Relaxed structures: amorphous SiO2/HfO2 with an oxide layer of 75% Be and 25% Dy

Each slab has the added oxide between SiO2 below and HfO2 above. Learned potentials melted, quenched and relaxed it. DFT then relaxed only its middle, for up to 12 steps.

A slab (Be6Dy2Hf24O105Si24), relaxed in r2SCAN:
161
Lattice="10.5 0 0 0 10.5 0 0 0 28" pbc="T T F"
O 8.34 2.939 5.171
O 9.342 5.638 5.41
O 2.795 9.296 5.601
O 0.24 7.899 5.734
O 4.373 0.968 5.759
O 0.444 3.66 5.769
Si 9.357 4.074 5.857
O 2.63 5.498 5.875
O 7.881 7.636 6.131
O 5.598 9.187 6.181
O 5.832 3.13 6.299
Si 9.432 7.019 6.278
Si 4.148 9.952 6.306
O 2.979 3.093 6.376
Si 1.805 4.212 6.501
O 5.072 6.774 6.468
Si 1.552 8.604 6.474
Si 4.413 2.364 6.607
Si 7.42 2.819 6.579
Si 6.339 7.835 6.745
Si 3.541 6.37 6.923
O 8.438 3.956 7.255
O 2.469 7.542 7.338
O 0.802 9.751 7.337
O 7.462 1.465 7.512
O 9.897 6.681 7.818
O 3.784 10.035 7.899
O 1.189 4.68 7.957
O 4.423 2.023 8.195
O 3.766 5.393 8.198
O 6.7 7.83 8.323
Si 0.62 0.262 8.576
O 9.77 1.144 8.563
O 1.883 1.278 8.577
Si 3.447 0.871 8.76
Si 0.252 5.694 8.818
Si 8.202 1.289 8.967
O 1.255 6.782 9.516
Si 3.912 6.02 9.701
O 7.733 10.414 9.74
O 0.916 9.592 9.784
Si 6.496 7.537 9.858
O 7.772 2.52 9.974
O 9.792 5.122 9.962
O 5.426 6.316 10.025
O 3.821 0.295 10.223
O 3.218 8.091 10.254
O 7.94 7.088 10.35
Si 1.457 8.159 10.392
O 5.717 8.792 10.491
O 3.236 5.059 10.724
Si 4.233 9.336 10.828
Si 8.753 5.842 11.001
O 7.599 4.784 11.276
Si 7.366 3.199 11.416
Si 8.002 10.295 11.403
O 9.25 0.754 11.554
O 5.801 3.057 11.799
O 1.065 7.84 11.875
O 6.626 0.347 12.174
O 8.285 8.926 12.171
Si 2.921 5.065 12.327
O 9.477 6.427 12.328
O 1.302 4.944 12.39
O 4.214 9.621 12.4
Be 9.48 1.692 12.702
Be 0.613 6.575 12.72
O 8.214 2.804 12.758
O 0.417 2.302 12.886
O 3.37 6.482 12.947
O 3.614 3.756 12.961
Be 8.755 7.733 12.957
Si 5.361 0.011 13.153
Si 5.038 3.023 13.248
Be 0.973 3.664 13.222
O 4.779 1.458 13.622
O 9.191 1.151 14.303
O 1.095 6.675 14.289
O 5.893 3.751 14.447
O 8.456 7.712 14.435
O 5.845 9.608 14.402
Si 2.728 6.811 14.465
O 1.208 3.649 14.739
O 2.05 0.512 14.787
Hf 0.617 1.739 14.848
Hf 7.974 2.955 14.857
O 8.445 4.915 14.995
Be 7.816 6.403 15.041
O 3.254 8.276 14.967
Dy 8.034 9.828 15.003
O 3.358 5.566 15.298
O 6.213 6.632 15.305
Be 2.587 9.78 15.561
O 6.873 1.538 15.762
Dy 0.205 5.202 15.926
Hf 5.168 8.326 16
Hf 5.116 5.096 16.234
O 9.626 2.818 16.299
O 4.001 10.142 16.623
O 1.547 9.465 16.715
O 9.195 6.701 16.838
O 9.288 9.858 16.785
O 4.395 3.093 16.898
O 6.71 9.216 16.906
Hf 5.286 1.223 17.03
O 1.351 6.705 17.062
O 4.443 6.84 17.172
Hf 0.026 8.28 17.409
O 6.616 5.194 17.597
O 1.246 4.023 17.657
O 1.365 1.538 18.21
Hf 10.194 2.803 18.217
Hf 2.881 3.078 18.353
Hf 8.082 6.176 18.379
Hf 2.792 6.793 18.43
Hf 2.511 10.09 18.395
Hf 7.97 10.148 18.376
O 6.481 0.934 18.463
O 3.846 1.255 18.794
O 9.282 4.667 18.822
O 9.205 1.199 18.887
O 3.614 4.909 18.861
O 8.874 8.248 18.867
O 3.785 8.499 18.905
O 1.217 8.449 18.97
O 2.621 3.052 20.529
O 7.873 3.052 20.519
O 2.623 6.551 20.53
O 7.874 6.552 20.519
O 2.621 10.054 20.53
O 7.872 10.053 20.52
O 5.147 3.048 20.725
O 10.4 3.049 20.72
O 5.148 6.547 20.723
O 10.401 6.55 20.718
O 5.147 10.048 20.725
O 10.399 10.048 20.721
Hf 4.034 1.298 21.017
Hf 9.287 1.298 21.005
Hf 4.034 4.798 21.016
Hf 9.286 4.799 21.004
Hf 4.036 8.298 21.015
Hf 9.287 8.298 21.004
Hf 1.369 3.047 22.112
Hf 6.623 3.047 22.106
Hf 1.369 6.547 22.112
Hf 6.623 6.547 22.105
Hf 1.369 10.047 22.112
Hf 6.623 10.047 22.107
O 0.223 1.298 22.532
O 2.664 1.301 22.489
O 5.477 1.297 22.538
O 7.917 1.3 22.477
O 0.222 4.799 22.534
O 2.664 4.798 22.488
O 5.476 4.798 22.537
O 7.916 4.8 22.475
O 0.222 8.297 22.534
O 2.664 8.3 22.486
O 5.476 8.297 22.537
O 7.915 8.299 22.474

A slab (Be6Dy2Hf24O105Si24), relaxed in r2SCAN:
161
Lattice="10.5 0 0 0 10.5 0 0 0 28" pbc="T T F"
O 6.88 1.986 5.387
O 9.453 3.037 5.376
O 0.9 5.006 5.48
O 8.8 5.603 5.601
O 7.811 8.13 5.622
O 8.746 0.333 5.76
O 3.539 5.602 5.778
O 6.226 5.941 5.88
O 4.389 0.881 6.039
Si 8.409 1.913 5.963
Si 9.922 4.499 5.996
O 1.839 7.519 5.991
O 4.967 3.49 6.085
Si 2.026 5.938 6.244
Si 7.684 6.596 6.223
Si 5.539 1.998 6.309
O 10.185 8.838 6.309
O 2.057 10.131 6.291
Si 4.941 5.082 6.396
Si 8.664 9.329 6.37
Si 1.22 8.806 6.733
Si 3.386 0.126 7.08
O 8.416 2.32 7.534
O 10.035 4.465 7.625
O 1.813 5.718 7.845
O 7.998 6.759 7.838
O 3.985 9.291 7.766
O 5.978 1.661 7.855
O 8.048 9.364 7.89
O 4.933 5.23 8
O 3.024 1.074 8.324
O 1.68 3.224 8.422
O 1.264 8.725 8.355
Si 0.859 4.606 8.539
O 5.887 7.891 8.549
Si 7.259 2.281 8.649
Si 7.469 8.053 8.69
Si 4.512 8.521 9.068
Si 2.811 2.366 9.252
O 6.794 3.701 9.289
Si 5.285 4.347 9.308
O 4.214 3.174 9.368
O 3.587 7.297 9.609
O 9.956 10.21 9.576
O 7.715 1.123 9.736
Si 0.64 9.143 9.74
O 0.305 4.944 10.037
O 7.842 8.705 10.171
O 4.738 9.637 10.244
Si 8.496 10.293 10.329
O 5.151 5.375 10.588
O 0.149 7.83 10.586
O 1.863 9.762 10.59
O 2.37 2.016 10.724
Si 3.77 6.238 10.829
O 2.658 5.031 10.978
Si 1.107 4.789 11.428
Si 5.044 10.044 11.79
O 8.799 0.036 11.887
O 5.673 1.057 11.94
Be 1.999 2.401 12.114
O 0.74 3.424 12.206
O 3.686 7.09 12.18
Si 0.19 7.562 12.179
Si 2.039 9.872 12.16
O 0.905 6.08 12.476
O 5.912 8.922 12.467
O 3.565 10.167 12.615
O 1.321 0.681 12.813
O 1.394 8.507 12.828
O 7.757 2.644 12.94
O 9.342 7.66 12.934
Dy 9.719 1.568 13.046
Si 6.323 1.855 13.217
Dy 7.282 7.552 13.238
O 7.022 5.323 13.315
O 2.889 2.499 13.436
Be 5.629 4.763 13.351
O 5.425 3.209 13.581
Be 2.588 1.03 13.824
Be 7.727 4.025 13.819
Hf 2.752 6.682 13.9
O 4.38 5.406 13.997
O 6.405 0.844 14.447
Hf 3.701 3.643 14.841
O 2.128 5.095 14.975
O 6.967 8.632 15.074
O 2.509 0.625 15.246
O 9.948 1.402 15.176
O 8.183 3.797 15.246
O 2.581 8.134 15.205
Be 6.292 10.073 15.248
Be 9.07 2.587 15.839
O 5.126 3.39 16.381
O 2.572 3.071 16.502
Hf 1.357 1.334 16.567
O 10.201 6.011 16.594
O 5.574 9.892 16.641
O 0.094 3.165 16.68
O 4.875 6.683 16.679
Si 2.013 8.375 16.704
O 0.822 9.535 16.799
Hf 1.341 4.872 16.938
O 7.481 6.177 16.887
Hf 6.459 7.929 16.897
Hf 6.969 4.193 17.022
O 8.1 2.384 17.215
O 1.984 6.826 17.287
O 8.299 8.455 17.842
O 3.102 8.762 17.856
O 2.978 1.116 17.997
Hf 4.121 3.029 18.17
Hf 9.195 6.4 18.153
O 3.017 4.789 18.281
Hf 3.84 6.682 18.291
Hf 9.826 9.63 18.26
Hf 4.472 10.243 18.254
Hf 9.546 3.025 18.39
O 0.05 1.108 18.545
O 8.283 4.589 18.557
O 5.606 4.46 18.68
O 5.472 1.389 18.785
O 0.308 4.701 18.782
O 0.175 8.027 18.828
O 5.463 8.21 18.761
O 4.327 2.928 20.4
O 9.577 2.923 20.392
O 4.327 6.428 20.399
O 9.575 6.426 20.392
O 4.329 9.93 20.399
O 9.578 9.928 20.396
O 1.608 2.929 20.587
O 6.856 2.93 20.593
O 1.607 6.427 20.592
O 6.857 6.431 20.599
O 1.608 9.927 20.59
O 6.858 9.932 20.594
Hf 0.493 1.177 20.873
Hf 5.742 1.181 20.883
Hf 0.495 4.676 20.874
Hf 5.745 4.68 20.884
Hf 0.495 8.177 20.875
Hf 5.745 8.181 20.882
Hf 3.078 2.927 21.983
Hf 8.332 2.927 21.98
Hf 3.081 6.426 21.984
Hf 8.335 6.428 21.983
Hf 3.08 9.927 21.983
Hf 8.332 9.93 21.982
O 9.63 4.676 22.349
O 1.935 1.18 22.399
O 4.378 1.177 22.359
O 7.187 1.181 22.407
O 9.63 1.178 22.352
O 1.936 4.677 22.404
O 4.379 4.679 22.358
O 7.189 4.678 22.41
O 1.936 8.178 22.405
O 4.379 8.177 22.355
O 7.189 8.184 22.409
O 9.631 8.173 22.351

A slab (Be6Dy2Hf24O105Si24), relaxed in r2SCAN:
161
Lattice="10.5 0 0 0 10.5 0 0 0 28" pbc="T T F"
O 8.882 0.385 5.053
O 0.942 1.291 5.146
O 3.593 0.827 5.28
O 0.524 9.231 5.275
O 6.196 0.616 5.365
O 0.556 6.672 5.507
Si 10.387 0.167 5.633
O 7.774 2.646 5.846
O 2.601 3.229 5.788
Si 7.65 1.052 5.899
Si 2.325 1.642 5.889
O 9.667 4.363 6.004
O 2.803 8.039 6.012
Si 1.197 8.036 6.128
O 5.389 7.23 6.195
Si 4.857 0.524 6.263
O 7.023 5.058 6.269
Si 8.195 3.984 6.625
O 4.294 5.002 6.6
Si 0.125 5.529 6.574
Si 5.708 5.776 6.856
Si 4.173 8.086 6.872
Si 2.924 4.26 7.003
O 4.696 9.592 6.965
O 10.269 0.291 7.243
O 1.544 5.079 7.234
O 7.701 0.554 7.45
O 2.305 1.253 7.492
O 4.858 1.587 7.521
O 9.619 6.216 7.667
O 0.794 8.129 7.725
O 8.791 8.791 8.147
O 8.339 3.732 8.222
Si 8.999 10.402 8.153
Si 3.509 1.893 8.399
O 3.242 3.494 8.408
O 5.988 5.991 8.444
O 3.883 7.493 8.366
Si 9.894 7.629 8.404
Si 5.114 7.09 9.343
O 5.962 8.512 9.505
O 9.348 0.213 9.706
O 3.635 1.123 9.791
Si 8.676 3.603 9.807
O 10.072 2.739 9.941
O 10.089 7.433 10.019
O 6.33 0.475 10.532
O 1.284 0.682 10.541
O 9.024 5.049 10.478
Si 10.285 1.28 10.558
O 7.543 2.797 10.616
O 4.497 6.672 10.707
Si 6.341 9.392 10.787
O 1.128 5.48 11.037
Si 10.133 6.091 11.018
Si 2.818 0.536 11.053
Si 6.4 1.913 11.402
O 5.082 2.886 11.376
O 3.002 9.432 11.352
O 7.642 8.653 11.466
Dy 9.646 9.122 11.896
O 9.79 0.911 12.038
O 2.097 3.19 12.037
Be 4.597 6.134 12.136
O 5.449 8.923 12.123
Si 1.97 4.803 12.271
O 3.641 4.855 12.271
O 3.424 1.277 12.368
Si 3.779 3.055 12.38
O 9.827 6.838 12.432
O 6.195 6.173 12.493
Be 6.679 7.751 12.553
Si 3.875 8.781 12.576
O 6.665 1.416 12.881
O 3.7 7.295 13.178
Be 0.049 1.56 13.267
O 1.356 5.317 13.649
O 10.103 2.919 13.663
O 9.23 9.283 13.937
O 3.6 9.597 13.93
O 1.051 0.584 13.958
O 4.121 3.067 14.004
Si 6.797 5.961 14.033
O 7.162 7.601 14.04
O 8.222 5.179 14.236
Be 6.389 1.586 14.345
Hf 10.297 6.314 14.454
Dy 3.175 1.133 14.733
O 1.086 7.964 14.769
Be 8.179 8.435 14.877
O 5.557 5.531 14.954
O 7.178 2.621 15.145
Hf 9.036 3.261 15.182
Hf 0.156 9.87 15.246
Hf 3.157 8.084 15.304
O 5.449 0.833 15.418
O 9.204 7.486 15.732
O 9.56 1.101 15.765
Hf 4.088 4.361 15.751
O 10.117 4.906 15.93
O 2.516 2.893 16.091
O 2.893 6.203 16.141
O 7.582 9.185 16.115
O 2.174 9.925 16.124
O 4.685 8.707 16.4
Be 6.356 2.381 16.476
O 5.31 3.408 16.777
Hf 6.036 10.069 16.908
O 9.003 3.089 17.39
O 10.342 9.61 17.417
O 6.98 1.418 17.554
Hf 8.879 8.083 17.641
Hf 9.077 1.034 17.717
Hf 9.545 4.964 17.932
O 0.093 6.82 17.913
Hf 2.111 2.814 18.011
Hf 2.042 6.206 18.009
O 3.333 1.029 18.102
O 3.407 4.578 18.071
Hf 1.865 10.072 18.108
O 0.705 1.344 18.243
O 7.919 6.323 18.22
O 2.719 8.137 18.239
O 7.827 9.768 18.365
O 0.897 4.428 18.471
O 5.294 9.809 19.162
O 5.261 6.374 19.391
O 5.32 2.837 19.455
O 8.718 1.234 19.84
O 8.701 4.457 19.832
Hf 4.229 8.069 19.909
O 8.759 8.064 19.882
Hf 4.331 1.11 19.965
O 2.886 2.806 19.993
Hf 4.349 4.582 19.951
O 2.827 6.306 19.975
O 2.843 9.886 20.01
Hf 7.216 2.829 20.241
Hf 7.216 6.333 20.241
Hf 7.216 9.83 20.244
O 6.326 1.08 20.866
O 0.301 2.82 20.897
O 6.328 4.581 20.859
O 0.3 6.326 20.9
O 6.325 8.08 20.868
O 0.3 9.824 20.909
Hf 9.738 1.078 21.614
Hf 9.74 4.579 21.601
Hf 9.738 8.079 21.61
O 3.378 1.076 21.787
Hf 2.052 2.825 21.834
O 3.38 4.58 21.786
Hf 2.053 6.327 21.836
O 3.382 8.079 21.797
Hf 2.053 9.824 21.839
O 8.524 2.828 21.96
O 8.522 6.323 21.956
O 8.521 9.824 21.967
O 1.013 1.079 22.683
O 1.013 4.574 22.674
O 1.012 8.073 22.681

A slab (Be6Dy2Hf24O105Si24), relaxed in r2SCAN:
161
Lattice="10.5 0 0 0 10.5 0 0 0 28" pbc="T T F"
O 8.595 2.858 5.236
O 0.786 3.398 5.412
O 10.207 0.818 5.5
O 5.875 2.416 5.557
O 2.65 5.409 5.574
O 3.262 2.797 5.711
Si 10.053 2.413 5.838
O 3.583 8.041 5.784
O 1.741 9.798 5.776
O 4.184 0.282 5.996
Si 7.246 3.088 6.137
Si 2.167 3.931 6.115
Si 4.482 1.883 6.241
O 9.866 8.601 6.194
O 5.073 6.066 6.348
Si 0.245 10.005 6.31
O 7.181 4.684 6.42
Si 3.532 6.531 6.388
O 7.477 7.368 6.386
Si 3.209 9.513 6.372
Si 6.567 6.095 6.923
Si 8.673 8.107 7.218
O 10.048 2.59 7.448
O 7.49 2.323 7.546
O 2.063 4.099 7.75
O 4.572 2.184 7.83
O 2.935 6.519 7.909
O 0.291 10.341 7.9
O 3.147 9.309 7.974
O 8.343 9.506 8.013
Si 8.811 2.454 8.468
O 6.499 6.269 8.544
O 8.938 7.068 8.487
Si 2.335 5.307 8.82
Si 9.527 10.202 8.91
O 9.005 1.133 9.404
Si 4.816 1.759 9.401
Si 2.943 10.033 9.39
O 9.145 3.699 9.497
Si 7.654 6.907 9.533
O 1.996 0.859 9.561
O 0.906 5.274 9.605
O 4.384 0.195 9.681
O 3.528 5.222 9.874
O 10.004 9.181 10.045
O 6.265 1.832 10.079
O 3.837 2.744 10.278
Si 0.021 4.101 10.298
O 7.093 8.264 10.258
O 2.222 8.993 10.418
O 0.853 2.791 10.739
O 8.089 6.024 10.818
Si 1.559 1.39 11.02
Si 4.001 4.195 11.005
Si 0.728 9.162 11.111
O 5.615 4.367 11.288
Be 6.252 1.173 11.441
O 0.637 0.211 11.705
O 10.121 4.705 11.75
Si 6.878 8.849 11.761
O 6.113 10.243 11.898
Si 8.732 5.38 12.129
O 0.508 7.992 12.128
O 2.713 1.45 12.203
O 3.276 4.487 12.379
O 8.345 9.195 12.475
Si 6.212 3.785 12.647
O 6.198 7.723 12.735
O 6.165 2.138 12.77
O 7.743 4.293 12.799
Be 0.202 7.087 13.24
O 9.182 6.391 13.368
Si 2.532 1.112 13.75
Be 3.811 4.923 13.761
O 5.375 4.324 13.947
Si 8.483 9.494 14.042
O 2.509 10.019 14.188
O 1.246 1.827 14.452
O 4.078 6.502 14.469
Be 8.189 6.744 14.49
O 1.042 7.182 14.518
O 9.998 9.793 14.528
O 7.8 0.398 14.564
Hf 5.899 1.156 14.647
Hf 5.635 7.641 14.628
O 3.801 1.677 14.664
O 5.165 9.677 14.716
O 2.799 4.379 14.894
O 7.874 8.214 14.856
Be 3.696 9.52 15.079
Be 6.252 4.422 15.229
O 7.083 5.904 15.241
O 7.019 2.934 15.331
Hf 1.12 8.968 15.418
Dy 9.758 1.492 15.515
Hf 2.322 2.896 15.988
Dy 2.469 6.223 16.027
O 3.163 8.588 16.173
O 0.344 3.407 16.396
O 0.709 0.243 16.627
O 5.837 1.111 16.745
O 5.605 4.463 16.841
O 5.604 7.618 16.774
O 0.823 7.722 16.941
Hf 7.01 2.805 17.319
Hf 7 6.239 17.363
O 3.079 1.582 17.524
O 8.824 2.069 17.474
O 2.692 4.186 17.483
O 8.418 7.493 17.731
O 8.149 4.534 17.795
Hf 10.053 3.841 18.193
O 3.377 6.399 18.181
Hf 4.277 8.141 18.248
Hf 1.468 0.537 18.409
Hf 4.713 0.734 18.421
Hf 4.311 4.601 18.473
Hf 10.166 7.611 18.497
O 3.149 9.814 18.584
O 0.252 5.72 18.836
O 5.584 2.601 18.901
O 5.682 9.515 18.913
O 0.694 2.363 18.978
O 5.801 6.019 18.972
O 0.447 9.425 19.026
O 4.456 0.707 20.6
O 9.707 0.713 20.594
O 4.452 4.211 20.598
O 9.701 4.213 20.595
O 4.455 7.711 20.601
O 9.704 7.705 20.598
O 1.732 0.706 20.796
O 6.984 0.707 20.787
O 1.73 4.208 20.8
O 6.98 4.207 20.788
O 1.732 7.701 20.799
O 6.981 7.708 20.789
Hf 0.617 2.457 21.082
Hf 5.866 2.457 21.079
Hf 0.616 5.954 21.088
Hf 5.865 5.957 21.078
Hf 0.619 9.455 21.081
Hf 5.865 9.458 21.082
Hf 3.203 0.705 22.185
Hf 8.453 0.707 22.177
Hf 3.204 4.205 22.186
Hf 8.45 4.207 22.179
Hf 3.203 7.704 22.188
Hf 8.451 7.706 22.18
O 9.745 9.46 22.548
O 2.055 2.456 22.612
O 4.496 2.456 22.552
O 7.303 2.457 22.605
O 9.744 2.459 22.55
O 2.056 5.955 22.618
O 4.499 5.957 22.554
O 7.304 5.958 22.603
O 9.745 5.956 22.559
O 2.054 9.453 22.611
O 4.497 9.46 22.557
O 7.304 9.458 22.606

A slab (Be6Dy2Hf24O105Si24), relaxed in r2SCAN:
161
Lattice="10.5 0 0 0 10.5 0 0 0 28" pbc="T T F"
O 2.804 2.815 5.334
O 8.186 3.61 5.315
O 4.209 0.537 5.545
O 5.684 2.677 5.481
O 9.304 6.249 5.572
O 7.726 0.898 5.699
O 0.268 4.088 5.655
O 0.856 7.983 5.757
Si 4.201 2.12 5.907
Si 7.235 2.443 5.99
Si 9.264 4.665 5.989
O 8.827 8.846 5.998
O 6.186 9.282 5.978
O 3.549 8.567 6.065
Si 1.425 3.113 6.226
Si 9.853 7.605 6.308
Si 4.667 9.713 6.366
Si 7.643 9.903 6.391
O 0.707 1.694 6.62
Si 2.077 8.446 6.74
O 1.689 9.894 7.345
O 4.124 2.274 7.513
O 8.797 4.752 7.543
O 7.365 2.613 7.612
O 1.978 3.761 7.611
Si 0.971 0.713 7.902
O 10.065 7.369 7.934
O 2.145 7.383 7.973
O 4.688 10.034 7.954
O 7.71 10.076 8.002
Si 2.926 2.761 8.48
Si 7.881 3.848 8.53
O 10.11 0.345 8.665
O 1.993 1.491 8.91
Si 0.854 7.152 8.938
Si 8.614 0.009 9.246
O 6.733 4.636 9.341
O 8.997 3.31 9.592
Si 4.601 10.019 9.56
O 3.685 3.297 9.799
O 1.189 5.879 9.895
O 7.659 1.081 10.025
O 7.427 7.016 10.011
O 0.799 8.444 9.951
O 4.891 1.002 10.102
O 5.754 9.053 10.167
O 3.138 9.697 10.166
O 8.549 9.283 10.314
Si 7.093 5.575 10.641
Si 7.176 8.456 10.68
Si 4.348 2.286 10.904
Si 2.002 8.872 10.959
Si 9.267 3.576 11.19
Si 1.986 6.087 11.326
O 2.779 7.493 11.312
O 8.342 4.931 11.437
Si 7.211 1.583 11.484
O 5.918 2.739 11.488
O 0.283 3.476 11.619
O 5.792 5.826 11.579
O 3.268 5.099 11.683
O 8.47 2.408 12.032
O 3.403 2.122 12.148
O 7.135 8.407 12.293
O 1.345 9.453 12.31
O 6.679 0.547 12.599
Si 4.586 5.53 12.593
O 1.078 5.83 12.586
Be 8.634 8.592 12.869
Be 5.878 3.218 13.036
Dy 1.944 3.528 12.975
O 9.336 7.24 13.048
O 4.859 4.213 13.46
Be 0.218 6.643 13.589
O 4.292 6.701 13.709
Dy 5.452 9.229 13.781
Si 1.722 9.258 13.932
Be 6.749 1.172 14.045
O 3.305 9.429 14.027
O 6.722 2.669 14.155
O 8.687 9.322 14.185
O 1.068 7.856 14.534
O 7.441 5.35 14.561
O 0.764 10.389 14.695
Hf 8.292 7.044 14.785
O 1.275 2.73 14.859
O 2.578 5.092 14.902
O 10.318 5.765 14.917
Be 9.742 9.908 15.049
O 6.147 0.339 15.123
Si 3.796 6.108 15.223
O 6.419 7.928 15.216
Hf 6.407 4.087 15.645
Be 0.391 7.027 15.884
Hf 0.928 4.453 16.047
O 5.03 5.415 15.973
Hf 0.661 1.366 16.24
O 9.553 0.07 16.443
O 3.601 7.258 16.394
O 9.38 7.416 16.44
O 5.045 2.714 16.687
O 10.025 3.022 16.681
O 4.418 9.816 16.852
Hf 5.772 0.814 17.048
O 1.196 6.247 17.081
Hf 5.655 8.01 17.098
O 7.537 4.177 17.217
O 2.043 0.856 17.465
O 2.071 3.611 17.453
O 6.874 9.553 17.639
O 6.945 6.797 17.912
O 7.435 1.497 18.004
Hf 3.743 3.173 18.221
Hf 8.764 3.083 18.275
Hf 8.811 6.666 18.275
Hf 2.785 6.776 18.309
Hf 8.671 10.251 18.261
Hf 3.102 9.972 18.358
O 1.857 8.467 18.482
O 4.469 1.241 18.78
O 9.855 1.343 18.823
O 9.663 4.895 18.809
O 4.178 5.006 18.764
O 4.411 8.164 18.793
O 9.497 8.456 18.847
O 3.237 3.12 20.44
O 8.488 3.128 20.443
O 3.243 6.626 20.439
O 8.491 6.624 20.444
O 3.241 10.131 20.443
O 8.492 10.125 20.444
O 0.516 3.126 20.639
O 5.766 3.123 20.637
O 0.519 6.624 20.633
O 5.769 6.626 20.64
O 0.518 10.125 20.641
O 5.771 10.126 20.634
Hf 4.652 1.374 20.927
Hf 9.904 1.374 20.927
Hf 4.655 4.874 20.923
Hf 9.902 4.875 20.927
Hf 4.656 8.376 20.925
Hf 9.904 8.374 20.927
Hf 1.989 3.123 22.026
Hf 7.237 3.124 22.027
Hf 1.99 6.623 22.022
Hf 7.241 6.624 22.03
Hf 1.99 10.124 22.029
Hf 7.239 10.124 22.027
O 3.283 1.376 22.403
O 8.531 1.377 22.398
O 3.284 4.874 22.393
O 8.534 4.876 22.402
O 3.284 8.376 22.395
O 8.534 8.374 22.4
O 0.841 1.375 22.454
O 6.09 1.374 22.453
O 0.843 4.877 22.452
O 6.092 4.874 22.452
O 0.843 8.372 22.453
O 6.093 8.378 22.455

A slab (Be6Dy2Hf24O105Si24), relaxed in r2SCAN:
161
Lattice="10.5 0 0 0 10.5 0 0 0 28" pbc="T T F"
O 7.322 1.73 5.281
O 6.641 9.567 5.361
O 9.236 10.458 5.39
O 7.495 7.1 5.547
O 0.609 8.67 5.506
O 7.77 4.581 5.599
O 1.306 0.767 5.749
Si 7.697 0.242 5.833
O 10.034 6.24 5.812
O 4.83 7.526 5.949
O 2.22 6.694 6.006
Si 0.179 10.134 6.044
Si 6.352 8.117 6.093
O 3.028 2.708 6.22
Si 7.357 3.101 6.187
Si 8.454 5.959 6.189
O 4.219 4.967 6.309
Si 0.727 7.261 6.307
Si 3.73 6.478 6.573
O 5.844 3.1 6.805
Si 1.938 1.7 6.921
Si 4.263 3.494 6.976
O 8.655 2.882 7.116
O 7.672 0.173 7.467
O 0.671 2.4 7.722
O 6.643 8.289 7.676
O 0.143 10.117 7.674
O 8.443 6.073 7.822
O 0.541 7.594 7.907
O 2.887 0.908 8.008
O 3.634 6.554 8.171
Si 9.725 2.888 8.303
Si 7.491 9.409 8.476
O 3.903 3.24 8.568
Si 0.024 8.908 8.755
O 10.012 4.357 8.938
O 8.903 8.791 8.989
Si 3.437 1.838 9.205
Si 8.679 5.265 9.234
O 9.108 2.042 9.597
O 6.644 9.873 9.707
O 7.586 4.113 9.755
Si 3.655 6.341 9.76
O 4.517 0.95 9.961
O 0.687 9.421 10.136
O 2.262 2.314 10.166
O 2.157 5.786 10.249
O 4.717 5.292 10.293
O 8.838 6.258 10.522
O 3.997 7.799 10.497
Si 5.824 0.356 10.64
Si 7.959 2.71 10.56
O 6.783 1.637 10.918
O 6.512 7.292 11.107
Si 5.198 8.134 11.562
Be 4.661 4.908 11.733
Si 1.893 5.22 11.746
Si 0.868 9.9 11.704
Si 2.211 2.261 11.767
Si 7.9 6.793 11.758
O 5.389 9.759 11.774
O 1.447 0.882 12.041
O 1.302 3.672 12.045
O 8.408 3.112 12.1
O 1.818 8.796 12.332
O 3.644 2.406 12.439
O 5.699 4.105 12.467
O 3.313 5.369 12.548
O 9.955 10.03 12.479
O 0.911 6.147 12.618
O 8.383 8.102 12.557
Be 7.162 4.05 12.894
O 7.838 5.606 12.925
O 4.766 7.505 12.999
Hf 2.787 7.478 13.369
Si 8.847 9.387 13.434
Dy 10.028 4.506 13.498
Be 8.256 2.07 13.558
O 7.821 0.256 13.656
Hf 4.911 2.928 13.969
O 7.066 2.946 14.209
O 5.199 0.742 14.338
O 9.551 2.432 14.352
O 3.187 9.146 14.614
O 6.439 8.816 14.682
Si 6.568 10.397 14.762
O 9.221 8.816 14.884
O 3.195 2.835 15.017
O 4.884 4.819 15.037
Dy 6.391 6.641 14.993
Be 4.035 10.377 14.985
O 0.943 5.013 15.117
O 2.815 6.744 15.213
O 8.958 4.95 15.525
Hf 2.894 4.628 15.635
Be 10.307 5.66 15.977
Hf 8.911 3.025 16.15
O 6.999 0.418 16.226
Hf 3.378 8.249 16.478
O 4.196 10.241 16.541
O 5.117 7.377 16.643
O 10.444 7.032 16.788
O 0.175 3.279 16.902
O 7.603 7.015 16.878
Hf 9.022 8.575 16.869
O 9.794 10.473 17.004
O 2.97 4.281 17.641
O 7.983 2.334 17.782
O 2.86 6.747 17.905
O 2.166 9.236 17.919
Hf 7.086 0.689 18.202
Be 3.785 5.521 18.215
O 2.289 1.474 18.256
Hf 6.244 7.425 18.343
O 7.585 9.154 18.271
Hf 0.625 0.135 18.383
Hf 3.805 0.177 18.406
Hf 1.271 3.367 18.482
Hf 1.036 7.116 18.51
O 5.282 1.442 18.754
O 0.391 5.288 18.927
O 5.136 5.711 18.873
O 10.316 8.752 18.918
O 4.922 8.937 18.916
O 10.431 1.883 19.062
O 1.235 0.125 20.595
O 6.484 0.125 20.584
O 1.234 3.623 20.591
O 6.482 3.628 20.584
O 1.236 7.128 20.59
O 6.484 7.124 20.582
O 3.957 0.128 20.777
O 9.21 0.126 20.784
O 3.953 3.626 20.776
O 9.208 3.627 20.784
O 3.958 7.126 20.784
O 9.206 7.129 20.779
Hf 5.073 1.878 21.064
Hf 10.325 1.877 21.076
Hf 5.07 5.375 21.066
Hf 10.321 5.379 21.07
Hf 5.073 8.878 21.064
Hf 10.325 8.876 21.075
Hf 2.491 0.125 22.176
Hf 7.737 0.124 22.17
Hf 2.487 3.624 22.174
Hf 7.734 3.626 22.171
Hf 2.487 7.126 22.175
Hf 7.734 7.125 22.169
O 6.441 1.878 22.537
O 1.189 5.38 22.542
O 6.437 5.376 22.541
O 1.195 8.875 22.55
O 6.441 8.877 22.538
O 1.192 1.877 22.552
O 3.636 1.876 22.593
O 8.882 1.876 22.597
O 3.631 5.372 22.595
O 8.879 5.378 22.594
O 3.637 8.879 22.593
O 8.883 8.874 22.597
